Relaxed point defects in InBeMgCuTe4 (I-4)

Each is one defect in a periodic cell, named by the atoms that it adds and removes. Nearby atoms may have rearranged, and its site needn't be the most stable one. Unless it was free, the lattice is the bulk crystal's, which may come from another functional.

One interstitial H atom (Be6Cu6HIn6Mg6Te24, charge +1), loosely relaxed in r2SCAN+rVV10:
49
Lattice="3.0462 -9.1386 -6.156 3.0462 9.1386 -6.156 9.1386 -3.0462 6.156" pbc="T T T"
Mg 6.068 -3.08 -9.196
Cu 9.133 -0.008 -9.245
Mg 6.087 3.022 -9.239
Te 4.605 -4.824 -7.665
Te 7.511 -1.264 -7.686
Te 4.605 1.285 -7.686
Be 6.061 -6.116 -6.174
Be 5.987 -0.051 -6.185
Be 12.164 -0.027 -6.166
In 8.982 -3.01 -6.07
Te 7.416 1.393 -4.684
Te 4.789 -7.569 -4.641
Te 7.334 -4.697 -4.604
Te 13.482 -4.659 -4.608
Te 4.769 -1.484 -4.622
Te 10.888 -1.512 -4.648
Te 4.799 4.636 -4.632
Cu 6.169 3.066 -3.163
Mg 9.141 -6.115 -3.06
Cu 6.079 -3.064 -3.074
Cu 12.166 -3.082 -3.064
Mg 3.043 -0.006 -3.061
Cu 12.193 3.014 -3.063
Mg 9.165 -0.054 -3.048
H 7.489 2.795 -2.46
Te 10.575 -10.452 -1.512
Te 7.669 -7.877 -1.524
Te 10.58 -4.36 -1.506
Te 4.48 -4.35 -1.527
Te 1.587 -1.772 -1.517
Te 7.672 -1.784 -1.515
Te 10.606 1.733 -1.503
Te 4.516 1.78 -1.533
Te 7.759 4.402 -1.44
In 6.121 -6.068 -0.038
In 12.147 -6.124 0.023
Be 3.047 -3.052 -0.016
Be 9.133 -3.068 0
In 12.159 -0.053 0.031
In 6.091 -0.009 -0.004
In 12.175 6.067 0.005
Be 9.189 2.985 0.055
Te 10.398 -7.73 1.535
Te 7.865 -4.535 1.531
Te 4.32 -1.591 1.506
Te 10.405 -1.62 1.546
Te 7.839 1.572 1.531
Mg 6.132 -3.011 2.996
Cu 9.12 -0.027 3.09

One interstitial H atom (Be6Cu6HIn6Mg6Te24, charge -1), relaxed in r2SCAN+rVV10:
49
Lattice="3.0462 -9.1386 -6.156 3.0462 9.1386 -6.156 9.1386 -3.0462 6.156" pbc="T T T"
Mg 6.111 -3.111 -9.256
Cu 9.232 -0.146 -9.219
Te 4.783 1.391 -7.816
Te 4.592 -4.814 -7.709
Te 7.566 -1.355 -7.702
In 9.123 -3.124 -6.162
Be 12.171 -0.051 -6.219
Be 6.101 0.008 -6.248
In 3.119 2.993 -6.208
Be 5.247 -5.483 -5.454
Te 4.859 -7.779 -4.678
Te 13.488 -4.689 -4.655
Te 4.841 -1.456 -4.699
Te 10.907 -1.505 -4.681
Te 7.431 1.422 -4.701
Te 4.841 4.595 -4.653
H 4.36 -4.786 -4.627
Te 7.391 -4.623 -4.553
Mg 3.294 -5.943 -3.36
Mg 9.189 -6.094 -3.086
Cu 12.276 -3.023 -3.086
Mg 3.178 0.001 -3.059
Mg 9.188 -0.005 -3.124
Cu 6.115 2.934 -3.109
Cu 12.202 3.007 -3.098
Mg 9.165 6.018 -3.106
Cu 6.186 -2.933 -3.042
Te 10.603 -10.484 -1.565
Te 7.707 -7.871 -1.576
Te 10.635 -4.301 -1.552
Te 1.641 -1.799 -1.583
Te 4.576 -4.298 -1.523
Te 7.767 -1.699 -1.487
Te 10.624 1.729 -1.524
Te 4.52 1.77 -1.512
Te 7.694 4.281 -1.547
In 6.076 0.04 -0.077
In 12.183 6.011 -0.061
In 6.13 -6.1 -0.039
In 12.171 -6.12 -0.004
Be 3.069 -3.081 -0.023
Be 9.197 -3.041 -0.018
Be 9.142 3 -0.014
Te 10.366 -7.733 1.464
Te 7.902 -4.525 1.49
Te 4.412 -1.659 1.476
Te 10.513 -1.627 1.513
Te 7.86 1.559 1.513
Cu 9.155 -0.064 3.029

One interstitial H atom (Be6Cu6HIn6Mg6Te24, atomic moments summing to 0.6 μB), loosely relaxed in r2SCAN+rVV10:
49
Lattice="3.0462 -9.1386 -6.156 3.0462 9.1386 -6.156 9.1386 -3.0462 6.156" pbc="T T T"
Mg 6.08 -3.096 -9.224
Cu 9.117 -0.01 -9.246
Mg 6.088 3.019 -9.24
Te 4.608 -4.828 -7.671
Te 7.461 -1.259 -7.724
Te 4.602 1.286 -7.686
Be 6.084 -6.094 -6.17
Be 5.989 -0.054 -6.229
In 15.211 -3.071 -6.134
In 9.063 -2.929 -6.082
Be 12.168 -0.014 -6.142
Be 6.078 6.062 -6.139
Te 7.396 1.321 -4.754
Te 4.8 -7.555 -4.657
Te 7.333 -4.662 -4.612
Te 13.459 -4.664 -4.608
Te 4.782 -1.467 -4.625
Te 10.924 -1.388 -4.551
Te 4.836 4.586 -4.593
Mg 9.117 -6.101 -3.083
Cu 6.068 -3.063 -3.06
Cu 12.165 -3.071 -3.069
Mg 3.036 -0.014 -3.055
Cu 6.226 2.949 -3.146
Cu 12.178 3.021 -3.064
Mg 9.128 6.06 -3.089
Mg 9.13 -0.004 -3.037
H 7.727 2.762 -2.603
Te 10.557 -10.464 -1.504
Te 7.682 -7.882 -1.531
Te 4.47 -4.353 -1.508
Te 10.572 -4.351 -1.518
Te 1.581 -1.782 -1.5
Te 7.668 -1.775 -1.511
Te 4.523 1.76 -1.529
Te 10.557 1.774 -1.496
Te 7.658 4.357 -1.428
In 6.099 -6.11 -0.024
In 12.163 -6.104 0.021
Be 9.128 -3.065 0
In 6.084 -0.011 0.02
In 12.159 -0.009 0.001
Be 9.14 3.023 0.037
Te 10.413 -7.705 1.531
Te 7.844 -4.528 1.525
Te 4.318 -1.613 1.532
Te 10.412 -1.623 1.535
Te 7.845 1.572 1.544
Cu 9.116 -0.051 3.094
